Relaxed structures: amorphous Al0.7B0.3N1 on GaN

The learned potential PET-MAD made the insulator by melting and quenching. DFT then relaxed each cell, the stacks only partly.

A cell of the glass alone (Al51B22N73), relaxed in r2SCAN:
146
Lattice="11.8415 -0.0595 0.2383 -0.0595 11.6788 -0.0709 0.2383 -0.0709 12.1663" pbc="T T T"
N 2.516 1.84 0.288
N 2.933 4.853 0.385
Al 9.08 6.68 0.449
N 2.807 7.434 0.404
Al 4.733 7.49 0.471
N 0.052 3.667 0.619
Al 6.745 4.129 0.739
B 2.313 6.08 0.689
B 10.71 11.565 0.697
Al 1.916 11.661 0.7
Al 4.396 1.776 0.822
Al 11.373 5.404 0.832
N 6.93 10.073 0.948
N 9.479 10.801 0.894
Al 1.938 3.47 0.991
Al 7.958 0.132 1.155
B 6.934 8.77 1.534
N 1.091 6.14 1.57
Al 1.459 8.032 1.625
N 5.981 7.663 1.829
N 11.797 11.284 1.833
N 9.947 5.835 1.981
N 8.189 8.147 1.995
N 3.236 11.465 2.035
B 11.801 2.993 2.148
N 11.58 8.548 2.054
N 7.198 3.629 2.351
N 7.268 1.121 2.482
B 6.534 2.374 2.52
N 10.812 1.942 2.562
N 4.988 2.267 2.607
B 7.181 7.19 2.582
B 11.517 9.865 2.615
N 1.105 3.364 2.729
Al 8.546 4.802 2.827
N 2.351 9.092 2.819
B 11.631 0.684 2.949
B 3.072 10.341 2.862
Al 10.916 7.003 3.072
Al 9.106 9.36 3.142
Al 1.37 5.187 3.183
B 10.085 2.739 3.393
Al 4.211 0.767 3.455
N 7.473 6.213 3.64
N 3.099 4.845 3.796
Al 7.088 0.147 3.931
N 0.343 0.767 3.981
N 9.649 3.808 4.024
N 10.966 9.962 3.971
Al 4.221 3.287 4.114
N 0.133 6.079 4.229
B 2.687 9.048 4.207
N 8.029 10.417 4.201
Al 1.257 2.327 4.291
B 3.724 5.864 4.34
N 9.719 7.927 4.264
N 3.5 10.345 4.353
N 3.019 1.779 4.541
B 10.742 8.764 4.843
N 5.643 0.494 4.924
N 4.586 6.71 4.928
Al 6.189 5.766 4.967
N 5.624 4.024 5.143
Al 8.644 6.747 5.142
Al 10.849 4.673 5.242
N 2.523 8.016 5.187
Al 11.46 11.155 5.345
Al 2.633 0.091 5.445
N 0.193 3.338 5.516
Al 0.883 7.27 5.617
B 3.899 7.775 5.628
Al 5.07 10.414 5.774
Al 8.316 10.467 5.984
N 11.407 8.493 6.066
B 4.98 1.097 6.155
N 1.062 11.301 6.232
N 9.651 5.639 6.328
N 7.178 6.654 6.328
B 5.943 3.394 6.359
N 4.07 0.078 6.621
N 4.619 8.614 6.56
N 9.964 10.845 6.637
B 11.592 2.505 6.743
N 5.121 2.301 6.905
N 6.837 10.014 6.919
Al 6.405 8.135 7.071
N 7.09 3.8 7.29
Al 8.088 5.373 7.427
N 0.797 6.644 7.382
B 1.086 10.73 7.515
Al 10.725 6.473 7.624
Al 10.791 9.313 7.594
N 11.167 1.861 7.822
Al 10.465 0.175 8.24
B 0.666 5.466 8.248
Al 3.748 9.081 8.167
N 2.25 10.178 8.2
Al 3.536 11.495 8.189
B 6.923 3.027 8.395
N 11.167 4.881 8.664
N 10.143 7.914 8.668
N 11.746 10.582 8.677
Al 4.598 2.439 8.757
Al 6.562 9.999 8.84
N 6.706 8.073 8.94
Al 1.868 7.116 9.048
Al 11.456 3.116 9.128
N 1.824 5.289 9.068
N 4.783 10.406 9.052
N 8.384 5.682 9.317
N 6.409 2.372 9.41
N 3.51 7.8 9.407
N 9.232 0.349 9.527
N 3.562 1.061 9.494
Al 8.498 7.657 9.481
B 2.203 4.08 9.636
Al 1.148 10.032 9.766
N 3.619 3.673 9.879
N 1.192 2.991 9.969
Al 5.241 7.667 10.045
N 0.914 8.257 10.217
Al 9.965 4.896 10.254
B 8.241 -0.058 10.421
N 7.456 10.387 10.429
Al 2.692 2.137 10.6
N 10.283 3.085 10.571
Al 10.983 7.65 10.565
Al 3.986 11.303 10.558
Al 7.184 5.64 10.712
Al 9.697 1.412 10.947
Al 6.445 1.703 11.122
N 5.466 6.117 11.098
Al 2.986 8.621 11.143
N 9.173 8.025 11.25
Al 4.495 4.504 11.307
N 2.374 10.517 11.255
N 10.856 6.007 11.46
N 4.945 8.874 11.483
N 8.055 0.939 11.637
Al 11.774 2.535 11.587
Al 6.028 10.321 11.748
N 5.287 0.35 11.79
N 11.213 0.822 11.941
Al 8.689 9.615 11.939
N 5.648 3.143 12.049
N 8.082 5.26 12.189

A cell of the glass alone (Al51B22N73), relaxed in r2SCAN:
146
Lattice="11.7206 -0.2057 -0.0439 -0.2057 11.9818 0.0368 -0.0439 0.0368 11.7758" pbc="T T T"
N 11.068 6.767 -0.005
N 1.987 5.56 0.342
N 4.295 3.493 0.437
N 7.511 3.796 0.431
N 8.155 11.28 0.406
Al 6.94 0.527 0.644
Al 9.409 6.902 0.692
Al 1.015 7.217 0.697
N 11.04 0.684 0.83
B 5.296 7.567 0.803
Al 11.509 2.526 0.926
Al 7.093 5.58 0.869
Al 7.565 9.61 0.904
Al 3.623 0.179 1
N 1.619 3.132 1.247
N 5.307 6.15 1.237
B 1.47 4.614 1.449
N 8.928 8.564 1.408
N 6.065 8.609 1.455
Al 1.559 9.64 1.492
N 3.291 10.344 1.536
N 5.395 0.129 1.569
N 0.06 10.585 1.698
B 0.161 0.015 1.771
B 4.201 3.127 1.831
N 8.135 1.21 1.949
Al 8.452 3.15 1.883
N 8.391 6.029 2.105
B 8.245 11.53 2.077
Al 5.158 10.246 2.234
N 3.722 1.676 2.278
N 10.283 2.993 2.291
Al 10.24 9.558 2.292
N 1.46 8.026 2.37
N 7.142 10.676 2.549
N 0.752 5.118 2.587
B 5.024 0.997 2.667
Al 10.19 1.139 2.661
Al 7.651 7.693 2.683
Al 1.961 2.185 2.885
N 4.574 3.959 2.94
N 9.475 11.243 2.921
N 0.661 0.793 2.967
Al 4.955 5.838 3.081
Al 1.677 6.479 3.362
Al 11.045 4.147 3.512
N 7.517 3.459 3.598
Al 7.66 1.567 3.726
B 6.919 9.936 3.739
Al 8.036 5.286 3.788
N 10.624 8.531 3.785
N 5.773 1.181 3.932
N 6.465 6.513 3.949
Al 0.75 8.811 3.974
Al 5.754 3.125 4.109
N 3.36 6.104 4.206
N 5.474 9.917 4.151
N 7.695 8.827 4.273
N 9.286 1.107 4.418
B 9.238 11.621 4.352
N 2.093 3.047 4.466
Al 3.425 4.217 4.469
N 9.831 5.396 4.604
Al 0.809 11.93 4.671
N 1.505 10.247 4.83
Al 10.78 7.029 4.928
Al 6.055 8.116 4.855
N 0.892 7.116 4.952
Al 9.382 9.109 5.035
Al 5.035 11.536 5.107
N 11.016 3.388 5.352
N 4.927 3.805 5.539
N 9.294 10.834 5.483
Al 2.555 6.967 5.745
Al 10.365 1.656 5.785
B 10.325 4.589 5.765
B 2.608 10.127 5.75
N 0.373 1.041 5.944
Al 1.054 2.807 5.893
N 3.428 11.282 6.066
N 10.07 8.016 6.38
N 3.004 8.749 6.362
N 5.472 7.995 6.65
B 4.843 3.72 6.838
N 5.61 11.87 6.817
N 10.422 5.207 7.108
B 4.262 8.647 7.171
Al 9.335 11.135 7.249
B 4.238 11.681 7.235
B 6.441 7.323 7.335
Al 9.283 6.795 7.441
B 6.983 0.08 7.54
N 9.981 1.059 7.518
N 1.387 3.624 7.528
N 2.325 6.286 7.537
Al 0.702 5.349 7.596
Al 0.05 0.487 7.735
N 7.462 6.725 7.901
N 7.546 1.312 7.965
Al 10.883 8.832 8.047
N 7.623 10.848 8.009
N 4.563 3.765 8.116
Al 2.265 8.087 8.148
N 10.849 10.603 8.061
B 8.93 1.239 8.437
B 10.371 4.862 8.586
N 4.016 8.88 8.583
N 3.827 11.807 8.644
Al 3.059 4.769 8.657
B 1.484 2.808 8.754
N 1.13 1.415 8.869
B 7.309 9.936 8.914
N 9.735 7.663 9.044
N 9.234 4.255 9.171
N 0.706 8.355 9.155
B 5.215 4.402 9.279
N -0.096 5.539 9.257
B 3.51 10.381 9.279
Al 2.3 0.244 9.55
Al 7.122 2.07 9.525
N 2.033 10.402 9.546
Al 8.031 7.464 9.662
N 6.445 3.802 9.789
N 6.987 8.992 9.813
N 9.071 1.418 9.949
N 2.073 3.608 9.883
N 4.38 5.366 9.889
Al 10.106 2.915 10.002
Al 11.161 6.999 9.989
Al 5.163 8.76 10.061
B 1.363 9.272 10.142
Al 4.777 0.258 10.298
Al 7.958 4.677 10.435
N 4.46 10.397 10.58
Al 0.768 4.716 10.724
N 6.166 1.33 10.903
N 3.148 0.909 11.116
N 7.928 6.389 11.137
N 11.188 3.409 11.214
Al 9.651 0.325 11.394
Al 2.722 2.729 11.444
Al 5.877 3.146 11.479
N 4.357 7.788 11.461
N 1.624 8.85 11.511
Al 3.915 5.759 11.627
Al 3.416 9.394 11.735

A cell of the glass alone (Al51B22N73), relaxed in r2SCAN:
146
Lattice="11.8287 -0.1204 -0.0097 -0.1204 11.499 -0.2597 -0.0097 -0.2597 11.7815" pbc="T T T"
Al 1.629 7.98 -0.171
Al 3.662 11.125 -0.099
B 10.898 -0.061 0.068
N 5.736 2.829 0.08
N 2.135 4.369 0.246
N 6.243 6.997 0.244
B 6.89 0.184 0.343
Al 0.404 3.968 0.306
B 9.328 5.061 0.279
Al 4.483 6.374 0.441
N 0.152 7.287 0.434
Al 7.576 2.911 0.529
N 10.852 1.222 0.558
N 6.884 10.284 0.607
N 10.076 10.287 0.597
N 7.441 1.179 1.15
N 8.42 4.454 1.275
Al 7.702 6.349 1.262
B 10.676 9.77 1.632
N 4.431 0.124 1.861
Al 5.226 2.037 1.887
Al 2.879 4.386 1.904
N 11.71 3.339 2.06
N 4.111 5.834 2.204
Al 5.941 10.56 2.235
Al 11.37 1.5 2.266
Al 0.099 7.402 2.294
N 3.937 3.13 2.647
Al 9.811 3.963 2.586
B 0.335 4.651 2.726
N 11.108 5.579 2.749
N 11.42 9.294 2.663
N 0.889 0.365 2.819
B 0.813 10.457 2.846
Al 7.813 1.488 2.883
N 7.736 6.888 2.995
N 9.625 2.014 3.087
N 6.504 2.913 3.055
Al 2.91 0.16 3.158
Al 5.277 4.546 3.192
N 1.657 4.735 3.321
N 6.143 8.995 3.346
N 2.097 9.957 3.288
B 7.485 8.297 3.383
N 1.508 7.483 3.503
N 6.809 0.236 3.778
Al 3.031 6.317 3.793
B 2.325 8.658 3.845
B 7.84 5.768 3.939
B 10.335 6.077 3.901
N 8.532 9.139 3.939
N 9.187 5.18 4.181
Al 10.286 8.9 4.293
Al 3.437 3.03 4.412
N 6.657 5.126 4.523
Al 7.276 10.323 4.519
N 3.724 1.072 4.599
N 10.752 7.199 4.636
N 3.335 8.177 4.798
Al 9.932 2.047 4.856
Al 6.897 3.245 4.875
Al 5.098 8.69 4.909
Al 0.972 4.25 4.98
N 3.957 4.939 4.985
Al 5.458 0.581 5.09
N 11.191 3.37 5.293
Al 0.668 7.212 5.265
N 11.078 9.965 5.598
N 8.518 2.862 5.673
N 5.637 10.359 5.681
B 11.604 -0.136 5.813
Al 9.635 4.343 5.82
N 2.194 3.061 5.907
Al 5.484 5.633 5.896
N 1.039 0.562 6.138
N 10.505 0.813 6.08
Al 2.75 1.199 6.112
N 6.033 2.004 6.094
N 1.144 5.618 6.103
N 5.342 7.43 6.255
N 7.865 11.055 6.294
Al 0.232 2.279 6.369
Al 7.824 1.444 6.638
Al 2.829 4.91 6.564
Al 9.625 10.741 6.578
N 1.137 8.097 6.848
B 6.601 10.383 6.756
Al 3.205 8.033 6.852
N 9.764 5.59 7.198
B 9.041 6.722 7.321
Al 0.063 9.456 7.301
N 5.821 4.568 7.467
N 8.248 7.722 7.585
Al 6.366 7.815 7.668
Al 5.985 2.706 7.815
Al 1.039 6.49 7.813
N 3.073 0.662 7.88
N 2.958 6.263 7.949
B 2.73 10.636 7.946
Al 1.18 0.633 8.014
N 3.664 9.59 7.958
N 6.569 9.712 8.063
N 10.239 9.875 8.135
N 0.411 2.316 8.24
N 1.282 10.458 8.337
N 7.671 1.91 8.364
B 10.534 5.114 8.391
B 6.246 5.295 8.61
N 10.174 3.72 8.684
Al 8.323 9.237 8.791
B 11.253 2.889 9.082
N 11.499 5.934 9.104
N 5.851 6.665 9.055
Al 5.065 10.103 9.089
Al 8.427 3.353 9.259
B 10.264 10.531 9.442
Al 3.457 1.625 9.458
N 5.195 2.247 9.482
B 1.198 2.782 9.509
Al 4.01 6.28 9.472
N 2.509 3.241 9.626
N 7.092 4.657 9.69
Al 7.937 0.81 9.86
N 8.857 10.809 9.887
Al 1.384 10.702 10.211
N 11.355 10.744 10.338
N 0.097 2.788 10.404
Al 7.381 6.495 10.441
N 7.801 8.366 10.387
Al 5.554 3.803 10.488
N 6.28 0.27 10.744
N 2.951 0.386 10.694
B 5.705 1.604 10.718
N 4.131 4.855 10.739
N 8.589 2.309 10.782
B 2.887 4.049 10.823
N 4.682 9.399 10.783
Al 10.892 6.027 10.957
B 3.457 8.683 10.951
N 3.332 7.243 11.062
Al 10.286 2.325 11.312
N 2.229 9.421 11.333
Al 6.233 8.548 11.439
Al 8.505 9.733 11.438
N 8.984 6.112 11.54
N 10.56 4.254 11.666

A cell of the glass alone (Al51B22N73), relaxed in r2SCAN:
146
Lattice="11.761 0.1422 0.0057 0.1422 11.9688 0.0768 0.0057 0.0768 11.8781" pbc="T T T"
N 7.693 4.308 0.132
Al 2.763 8.225 0.349
B 3.987 1.327 0.373
N 4.844 0.122 0.574
Al 8.484 7.402 0.712
N 3.892 2.677 0.845
N 10.988 1.037 0.903
Al 11.565 11.147 0.881
N 3.424 9.836 1.005
N 6.618 7.242 1.185
Al 7.071 5.385 1.493
Al 10.685 5.314 1.586
N 11.65 6.939 1.717
N 2.477 7.082 1.8
N 8.815 8.836 1.791
N 8.885 5.944 1.911
Al 4.877 10.758 1.94
N 1.317 10.869 1.935
B 2.61 10.464 2.12
B 9.319 10.121 2.283
N 10.771 10.097 2.276
Al 10.86 2.183 2.413
B 1.141 6.78 2.404
Al 10.571 8.227 2.413
Al 4.092 3.218 2.571
B 3.542 6.686 2.567
Al 7.136 8.504 2.624
N 11.325 3.97 2.774
N 6.107 4.425 2.844
N 6.305 10.095 2.791
N 8.637 11.168 2.956
N 3.497 10.801 3.247
B 7.209 11.165 3.195
N 9.114 2.438 3.349
N 4.561 6.414 3.323
Al 0.139 10.878 3.403
N 11.255 0.847 3.68
Al 7.565 3.373 3.683
N 2.74 3.886 3.655
B 5.554 5.489 3.743
Al 8.76 6.347 3.676
Al 9.36 0.63 3.832
N 4.45 1.734 3.793
Al 1.003 4.448 3.807
N 1.165 6.376 3.825
N 6.686 0.368 3.892
B 5.815 1.444 4.129
N 10.106 7.583 4.174
Al 3.375 0.251 4.347
N 7.709 7.795 4.29
Al 10.068 3.705 4.556
N 8.432 4.816 4.676
Al 4.113 9.722 4.697
B 9.001 8.279 4.897
Al 3.248 2.767 4.956
Al 11.447 6.686 5.013
N 6.613 2.399 5.051
N 6.048 5.627 5.164
Al 2.095 7.1 5.231
Al 0.396 0.461 5.262
N 2.103 1.293 5.26
N 11.861 10.663 5.261
N 11.454 4.82 5.355
N 2.671 8.818 5.365
Al 7.428 0.712 5.593
B 7.339 4.954 5.613
N 9.188 0.284 5.685
Al 6.609 7.429 5.742
N 5.336 8.715 5.824
N 4.335 11.194 5.768
B 6.069 3.187 6.128
N 9.127 9.054 6.1
Al 10.131 10.601 6.197
N 0.517 7.531 6.329
Al 1.142 9.365 6.257
N 4.625 3.284 6.354
Al 4.691 5.204 6.426
N 3.256 6.361 6.45
N 10.131 3.106 6.515
B 11.064 4.227 6.632
Al 3.798 8.196 6.742
Al 4.577 0.53 6.804
N 7.098 4.08 6.808
Al 5.828 10.246 6.757
N 6.493 12.033 6.952
Al 1.731 1.648 7.107
N 0.16 0.715 7.153
Al 10.005 1.12 7.239
N 7.481 6.87 7.282
N 1.913 3.417 7.501
Al 8.801 8.098 7.641
Al 8.678 3.327 7.676
B 0.256 11.334 7.843
N 3.361 1.219 7.899
N 11.313 5.011 7.895
B 3.055 5.941 7.855
Al 0.229 6.693 7.894
N 1.374 10.371 7.935
Al 3.609 3.085 8.005
N 10.597 11.114 8.019
N 8.385 1.637 8.265
N 4.327 5.387 8.279
Al 7.228 5.381 8.325
N 3.293 8.771 8.41
Al 7.02 0.319 8.526
B 10.116 5.533 8.546
N 6.119 9.784 8.481
N 1.89 6.187 8.736
N 10.248 6.986 8.736
B 2.556 10.06 8.685
Al 1.167 4.36 8.817
N 8.96 4.756 8.934
B 4.869 4.547 9.335
N 8.952 8.941 9.359
Al 3.765 0.582 9.506
N 6.251 4.384 9.519
N 5.604 0.836 9.645
Al 4.712 9.419 9.633
Al 2.663 7.592 9.737
Al 9.94 10.551 9.66
N 4.078 3.382 9.818
B 9.421 7.633 9.826
Al 7.362 9.794 9.793
N 3.334 10.766 9.794
Al 8.741 1.311 10.078
Al 5.862 2.645 10.129
N 8.229 11.488 10.055
N 10.453 1.72 10.26
N 1.239 3.82 10.629
Al 9.055 5.085 10.876
N 8.939 6.934 10.937
N 4.105 7.861 10.929
N 1.423 8.375 10.914
B 0.43 9.257 10.946
N 11.248 10.358 11.066
N 2.987 1.109 11.155
Al 2.823 2.984 11.16
B 0.067 4.118 11.205
N 6.125 9.871 11.188
N 7.319 1.899 11.286
Al 6.41 11.86 11.257
B 10.753 1.491 11.511
Al 3.369 11.253 11.603
N 10.671 4.661 11.714
B 7.565 3.095 11.829
Al 5.618 8.25 11.861

A cell of the glass alone (Al51B22N73), relaxed in r2SCAN:
146
Lattice="12.0621 -0.1275 0.0072 -0.1275 11.3756 0.1026 0.0072 0.1026 11.92" pbc="T T T"
N 10.115 4.764 0.244
Al 10.536 8.293 0.242
B 7.973 2.337 0.258
B 2.569 6.232 0.283
N 2.506 9.44 0.306
Al 4.05 2.523 0.431
Al 11.772 5.611 0.633
Al 1.37 3.562 0.677
N 7.177 5.739 0.826
Al 10.717 0.049 0.933
Al 3.834 10.832 1.023
Al 0.723 9.17 1.056
Al 7.993 9.908 1.148
N 4.967 4.025 1.242
B 3.167 8.559 1.234
N 0.315 11.063 1.165
N 11.726 7.305 1.347
N 9.831 9.693 1.288
N 2.765 7.15 1.396
N 2.672 0.531 1.543
N 7.859 2.671 1.53
N 2.799 3.194 1.788
Al 6.731 4.101 1.794
N 11.985 3.958 1.862
B 1.342 0.275 2.041
Al 10.076 3.535 1.969
N 10.218 1.524 2.235
B 3.849 4.103 2.24
N 4.017 9.366 2.154
N 7.396 11.132 2.407
Al 7.193 6.955 2.456
N 7.695 8.735 2.633
Al 8.39 1.271 2.737
N 5.435 6.885 2.85
B 0.356 4.767 2.916
Al 2.783 1.763 2.989
Al 3.58 6.62 2.963
Al 9.571 9.141 3.111
N 1.075 0.922 3.243
Al 0.03 7.331 3.167
B 7.042 10.009 3.203
N 9.39 4.544 3.416
Al 5.06 8.569 3.448
N 3.744 4.849 3.501
N 0.827 8.967 3.474
Al 11.359 0.835 3.572
N 6.715 4.106 3.635
N 4.721 1.768 3.798
B 8.029 4.823 3.758
N 0.844 5.582 3.832
Al 2.561 9.387 3.784
Al 5.683 5.6 4.147
N 10.471 7.663 4.072
N 10.384 10.557 4.122
N 7.712 6.199 4.188
N 3.514 7.918 4.316
N 6.025 9.936 4.276
Al 4.964 0.046 4.413
N 7.82 1.611 4.543
Al 6.251 2.598 4.524
Al 2.204 4.409 4.619
Al 9.533 6.147 4.638
N 2.575 2.522 4.78
Al 11.478 9.11 4.779
N 3.052 10.862 4.752
B 4.016 2.433 4.933
Al 1.675 0.799 5.152
N 11.843 0.91 5.397
B 8.634 1.091 5.453
B 10.701 11.079 5.55
N 4.971 6.003 5.902
N 4.927 2.99 5.975
Al 3.772 7.612 6.064
N 9.58 0.584 6.247
N 5.407 0.172 6.275
Al 6.174 9.897 6.253
N 11.153 9.911 6.438
N 2.209 4.685 6.467
N 9.727 5.467 6.484
B 6.099 5.927 6.644
Al 3.572 10.627 6.554
B 10.578 4.461 6.702
Al 4.048 4.466 6.788
N 7.807 9.382 6.822
Al 11.108 1.63 6.903
N 2.233 7.246 6.913
N 2.142 0.081 7.035
N 11.419 3.47 7.018
N 4.582 9.029 6.996
B 1.981 5.922 7.248
Al 5.491 1.675 7.321
N 6.891 5.605 7.624
B 8.257 8.469 7.62
Al 0.41 10.594 7.644
Al 0.995 3.984 7.819
Al 9.808 10.641 7.822
Al 8.67 5.836 8.051
N 7.091 2.254 8.224
N 11.501 0.425 8.28
Al 2.484 1.084 8.536
B 7.831 1.151 8.481
N 8.778 7.598 8.519
N 4.085 4.777 8.559
Al 1.631 7.662 8.57
N 4.302 1.627 8.748
N 1.369 5.682 8.651
N 8.55 0.093 8.756
Al 4.705 8.8 8.852
N 0.625 9.192 8.864
N 1.412 2.576 8.97
Al 5.66 5.634 9.059
N 10.135 9.438 9.486
Al 4.497 3.29 9.555
Al 7.48 3.474 9.658
N 8.657 4.968 9.708
N 5.356 7.292 9.705
B 9.42 8.127 9.719
N 3.049 8.187 9.714
Al 11.846 1.466 9.79
N 10.523 2.675 9.797
B 11.589 9.196 9.857
N 5.299 10.269 9.851
Al 2.642 5.139 10.019
Al 4.388 0.383 10.178
N 2.307 11.376 10.214
B 4.05 7.267 10.3
B 1.874 2.73 10.357
N 5.953 4.239 10.358
Al 1.859 9.513 10.447
Al 9.057 10.726 10.396
Al 10.079 4.192 10.483
B 9.716 1.839 10.614
B 6.409 10.184 10.589
N 3.102 3.367 10.787
N 8.318 2.308 10.908
N 9.424 7.526 11.008
N 10.277 0.609 11.113
N -0.026 9.195 11.187
N 3.749 6.194 11.257
N 7.527 10.123 11.314
N 0.965 2.229 11.375
Al 8.624 5.96 11.501
Al 1.72 0.547 11.782
Al 5.466 5.384 11.821
N 1.453 5.455 11.822
N 4.748 0.974 11.857

A cell of the glass alone (Al51B22N73), relaxed in r2SCAN:
146
Lattice="11.9705 -0.0803 -0.0821 -0.0803 11.9093 -0.0213 -0.0821 -0.0213 12.0034" pbc="T T T"
N 11.937 2.086 0.149
N 7.764 6.309 0.073
N 11.254 9.286 0.291
Al 3.903 9.691 0.319
Al 11.787 7.482 0.373
Al 1.838 5.457 0.46
Al 4.063 1.421 0.613
N 4.049 11.455 0.735
N 9.683 11.633 0.757
B 8.873 2.8 0.899
N 2.087 9.5 0.891
Al 5.861 11.854 0.942
N 9.763 3.933 0.983
Al 4.816 6.516 1.037
Al 11.53 0.242 1.173
N 5.712 1.836 1.284
Al 2.167 11.503 1.337
N 5.043 8.597 1.421
B 7.36 6.556 1.46
Al 6.845 9.213 1.474
N 2.536 1.466 1.647
Al 11.442 3.4 1.589
N 3.106 6.152 1.6
N 0.706 4.859 1.888
Al 0.326 9.54 1.928
N 6.267 5.862 2.029
Al 2.344 7.862 2.018
N 8.421 2.008 2.139
Al 8.631 0.053 2.201
N 0.451 7.737 2.24
N 7.897 7.775 2.221
N 6.926 10.964 2.19
B 2.829 2.39 2.525
N 0.572 11.247 2.554
Al 6.587 2.025 2.849
B 4.588 8.964 2.85
Al 2.371 5.008 2.906
N 11.296 2.402 3.218
N 3.238 3.43 3.242
Al 0.107 6.221 3.234
B 8.397 8.001 3.427
N 3.431 8.338 3.384
B 5.98 11.164 3.36
Al 9.471 2.093 3.719
Al 6.1 5.226 3.656
N 5.182 10.004 3.689
N 9.391 0.174 3.845
N 5.922 0.579 3.93
B 0.279 1.965 4.106
N 6.342 3.424 4.108
N 10.569 6.099 4.158
N 1.72 6.048 4.283
Al 0.84 11.334 4.392
Al 4.507 3.548 4.528
B 10.222 11.451 4.528
N 8.967 8.227 4.62
N 4.665 5.626 4.688
N 1.152 1.281 4.838
Al 3.365 7.126 4.764
B 10.056 7.199 4.897
Al 4.06 9.993 5.145
N 8.629 2.82 5.171
N 11.228 10.937 5.223
B 7.201 2.824 5.269
N 2.211 10.573 5.408
Al 5.357 0.785 5.697
B 1.686 5.606 5.688
B 3.946 5.12 5.921
Al 10.906 5.436 5.898
N 3.483 8.541 6.111
N 3.941 3.74 6.177
B 2.194 9.31 6.158
N 6.459 2.129 6.329
N 10.377 7.237 6.329
N 0.634 5.034 6.375
N 2.924 6.017 6.39
Al 1.866 0.889 6.498
Al 9.138 8.634 6.501
N 5.09 10.998 6.471
Al 9.468 2.681 6.817
N 3.712 0.967 6.939
Al 11.046 11.367 7.049
N 10.306 4.229 7.184
N 1.321 8.773 7.23
N 10.104 0.948 7.388
B 7.175 1.583 7.422
B 4.056 11.527 7.405
Al 3.389 2.785 7.55
Al 2.791 7.459 7.467
N 10.37 9.689 7.549
Al 6.58 10.565 7.457
Al 11.51 8.162 7.575
N 7.562 0.193 7.675
N 1.455 2.421 7.746
Al 0.226 3.909 7.733
N 7.697 9.011 7.693
N 0.891 0.019 7.942
B 8.818 0.887 7.966
N 8.208 2.292 8.242
Al 1.678 10.332 8.477
N 3.551 10.74 8.549
B 1.067 1.318 8.654
B 6.734 8.593 8.731
Al 10.055 5.086 8.796
Al 9.231 9.72 8.941
N 11.044 6.907 8.95
N 5.913 9.885 9.099
N 3.888 3.632 9.153
N 3.175 6.902 9.194
B 4.413 9.957 9.4
N 11.668 4.298 9.471
N 6.567 7.429 9.57
Al 8.024 3.18 9.856
N 1.064 9.397 9.859
N 8.609 4.901 9.96
N 1.121 1.686 10.101
B 4.885 3.047 10.086
Al 3.401 5.235 10.083
B 10.296 7.323 10.137
Al 4.791 7.452 10.102
N 8.884 11.027 10.146
N 9.389 8.39 10.22
Al 2.734 2.678 10.321
Al 0.109 6.04 10.254
Al 2.227 8.11 10.335
N 6.23 3.503 10.356
Al 7.02 10.59 10.523
N 3.979 9.085 10.551
Al 6.648 5.387 10.652
Al 0.356 3.314 10.83
N 4.302 2.009 10.927
Al 7.82 7.8 10.973
N 2.053 4.22 11.113
N 4.836 5.952 11.193
N 10.598 6.436 11.335
N 6.743 0.206 11.386
Al 8.664 0.495 11.383
B 0.616 1.163 11.416
N 1.254 6.921 11.423
Al 0.661 10.039 11.438
N 8.348 2.314 11.541
Al 6.388 2.044 11.608
Al 9.266 5.225 11.744
Al 9.483 9.896 11.688
N 7.528 9.363 11.851
N 0.725 11.784 11.929
